Relaxed surfaces of BaCa3P2N8Li6 (P-3m1)

Miller indices refer to the conventional cell with roughly a = 6.8 Å, c = 5.8 Å. A slab's termination, or an adsorbate's site, needn't be the most stable one. Unless it was free, the lattice is the bulk crystal's, which may come from another functional.

A (20-21) slab (4 Ba, 12 Ca, 24 Li, 32 N and 8 P atoms), relaxed in r2SCAN with the first 40 atoms held:
80
Lattice="6.9171 0 0 -3.4586 12.7711 0 0 0 25.3371" pbc="T T F"
Li 3.459 0.089 10.545
P 0 0.008 10.582
Li 1.79 6.425 10.638
Li 5.127 6.425 10.638
N -2.064 11.871 11.011
N 2.064 11.871 11.011
N 3.459 1.937 11.169
Ca 1.729 3.576 11.346
Ca 5.188 3.576 11.346
N 3.459 5.663 11.324
Ba 0 9.961 11.346
Ca 3.459 9.961 11.346
N 0 1.488 11.368
N 0 5.214 11.523
N -2.064 8.051 11.681
N 2.064 8.051 11.681
Li 1.669 0.726 12.054
Li 5.248 0.726 12.054
Li 0 7.063 12.147
P 3.459 7.143 12.11
P 0 4.989 13.227
Li 3.459 5.069 13.191
Li -1.79 11.406 13.283
Li 1.79 11.406 13.283
N 1.395 4.081 13.656
N 5.522 4.081 13.656
N 3.459 6.918 13.815
Ca 0 2.171 13.991
Ba 3.459 2.171 13.991
N 0 6.469 14.013
Ca -1.729 8.556 13.991
Ca 1.729 8.556 13.991
N 3.459 10.644 13.969
N 0 10.195 14.168
N 1.395 0.261 14.326
N 5.522 0.261 14.326
Li 1.669 5.707 14.699
Li 5.248 5.707 14.699
Li 0 12.043 14.792
P 3.459 12.124 14.756
Li 0 8.236 7.745
Li 1.651 1.321 8.192
Li 5.266 1.321 8.192
N 2.068 6.919 8.371
N 4.849 6.919 8.371
P 3.459 7.741 8.382
Ba 0 4.919 8.472
Ca -1.686 11.37 8.642
Ca 1.686 11.37 8.642
N 3.459 0.693 8.677
Ca 3.459 4.938 8.724
N 3.459 9.289 8.737
N 0 0.244 8.903
N 0 9.747 8.882
N 2.057 3.081 9.027
N 4.86 3.081 9.027
Li -1.598 8.604 9.439
Li 1.598 8.604 9.439
P 3.459 2.161 9.466
Li 0 2.107 9.561
Li 3.459 10.025 15.776
Li 1.86 3.528 15.898
Li 5.057 3.528 15.898
P 0 9.971 15.871
N -1.402 9.05 16.31
N 1.402 9.05 16.31
N 3.459 11.888 16.434
N 3.459 2.385 16.455
N 0 2.843 16.6
Ca 0 7.194 16.613
Ca 1.772 0.762 16.695
Ca 5.145 0.762 16.695
N 0 11.439 16.66
Ba 3.459 7.213 16.865
P 0 4.39 16.955
N -1.391 5.213 16.966
N 1.391 5.213 16.966
Li -1.808 10.81 17.145
Li 1.808 10.81 17.145
Li 3.459 3.896 17.592

A (10-11) slab (3 Ba, 9 Ca, 18 Li, 24 N and 6 P atoms), relaxed in r2SCAN with the first 22 atoms held:
60
Lattice="6.9171 0 0 -3.4586 8.2273 0 0 0 28.1185" pbc="T T F"
Ca 1.729 1.685 12.006
Ca 5.188 1.685 12.006
Li -1.79 4.611 12.252
Li 1.79 4.611 12.252
N 0 3.179 12.7
N 3.459 3.668 12.657
N -2.064 5.815 13.762
N 2.064 5.815 13.762
Li 0 4.729 13.885
P 3.459 4.817 13.877
Ba 0 7.731 14.059
Ca 3.459 7.731 14.059
P 0 2.418 14.242
Li 3.459 2.506 14.233
N 1.395 1.42 14.356
N 5.522 1.42 14.356
N 3.459 4.056 15.418
N 0 3.567 15.462
Li 1.669 2.625 15.867
Li 5.248 2.625 15.867
Ca -1.729 5.55 16.112
Ca 1.729 5.55 16.112
Ca 1.647 6.602 7.986
Li 1.763 0.287 8.133
Li 5.41 0.886 8.373
N 0.19 8.211 8.532
N 3.484 7.653 8.625
N 2.073 1.972 9.646
N 4.862 2.107 9.722
P 3.502 1.077 9.76
Ba -0.069 3.904 9.832
Li 0.302 0.886 9.85
Li -0.542 7.028 9.964
Ca 3.433 3.917 10.092
N 2.078 5.795 10.06
P 3.514 6.794 10.062
N -2.061 5.786 10.251
N 3.471 0.236 11.267
N 3.449 7.906 11.344
Li 1.614 7.133 11.424
Li -1.939 6.859 11.887
Li 1.52 0.377 16.231
Li 5.073 0.102 16.694
N 3.449 7.557 16.774
N 0.012 6.999 16.851
N 1.398 1.449 17.868
Ca -0.025 3.318 18.027
P 0.055 0.441 18.057
N 5.536 1.441 18.059
Li 2.917 0.207 18.155
Ba 3.389 3.331 18.286
Li 3.761 6.349 18.269
N 1.403 5.128 18.396
P 0.043 6.158 18.359
N -1.386 5.263 18.472
N 3.484 7.81 19.494
N 0.19 7.252 19.587
Li 1.952 6.349 19.746
Li -1.696 6.948 19.986
Ca 5.105 0.633 20.133

A (10-10) slab (4 Ba, 12 Ca, 24 Li, 32 N and 8 P atoms), relaxed in r2SCAN with the first 32 atoms held:
80
Lattice="6.9171 0 0 0 11.279 0 0 0 27.7808" pbc="T T F"
Li 3.459 2.184 11.824
Li 3.459 7.824 11.824
P 0 2.13 11.894
N 0 3.806 11.894
P 0 7.77 11.894
N 0 9.446 11.894
N 1.395 1.53 12.699
N 5.522 1.53 12.699
N 1.395 7.169 12.699
N 5.522 7.169 12.699
Li 1.669 3.455 12.857
Li 5.248 3.455 12.857
Li 1.669 9.095 12.857
Li 5.248 9.095 12.857
Ca 0 0 13.89
Ba 3.459 0 13.89
Ca 0 5.639 13.89
Ba 3.459 5.639 13.89
Li 1.669 2.184 14.924
Li 5.248 2.184 14.924
Li 1.669 7.824 14.924
Li 5.248 7.824 14.924
N 1.395 4.11 15.082
N 5.522 4.11 15.082
N 1.395 9.749 15.082
N 5.522 9.749 15.082
N 0 1.833 15.887
P 0 3.509 15.887
N 0 7.473 15.887
P 0 9.149 15.887
Li 3.459 3.455 15.957
Li 3.459 9.095 15.957
Ba 0 10.771 7.873
Ca 3.459 5.539 8.129
N 1.996 9.671 9.029
N 4.921 9.671 9.029
N 2.103 4.103 9.177
N 4.814 4.103 9.177
Li 1.703 2.22 9.254
Li 5.214 2.22 9.254
Li 1.576 7.785 9.263
Li 5.341 7.785 9.263
N 3.459 7.421 9.692
P 3.459 9.143 9.736
Li 0 3.612 9.814
N 3.459 1.852 9.983
P 3.459 3.514 9.974
Li 0 9.125 10.068
N 0 1.547 10.241
N 0 7.2 10.33
Ca 1.785 0.006 10.827
Ca 5.132 0.006 10.827
Ca 1.648 5.57 10.909
Ca 5.269 5.57 10.909
N 3.459 9.705 11.376
N 3.459 4.129 11.604
N 3.459 1.51 16.177
N 3.459 7.213 16.405
Ca 1.648 0.07 16.872
Ca 5.269 0.07 16.872
Ca 1.785 5.633 16.954
Ca 5.132 5.633 16.954
N 0 4.092 17.539
N 0 9.719 17.451
Li 0 7.794 17.713
P 3.459 2.126 17.807
N 3.459 3.788 17.798
Li 0 2.028 17.966
P 3.459 7.775 18.045
N 3.459 9.498 18.089
Li 1.703 3.42 18.527
Li 5.214 3.42 18.527
Li 1.576 9.134 18.518
Li 5.341 9.134 18.518
N 2.103 1.536 18.603
N 4.814 1.536 18.603
N 1.996 7.247 18.752
N 4.921 7.247 18.752
Ca 3.459 0.1 19.652
Ba 0 6.147 19.908
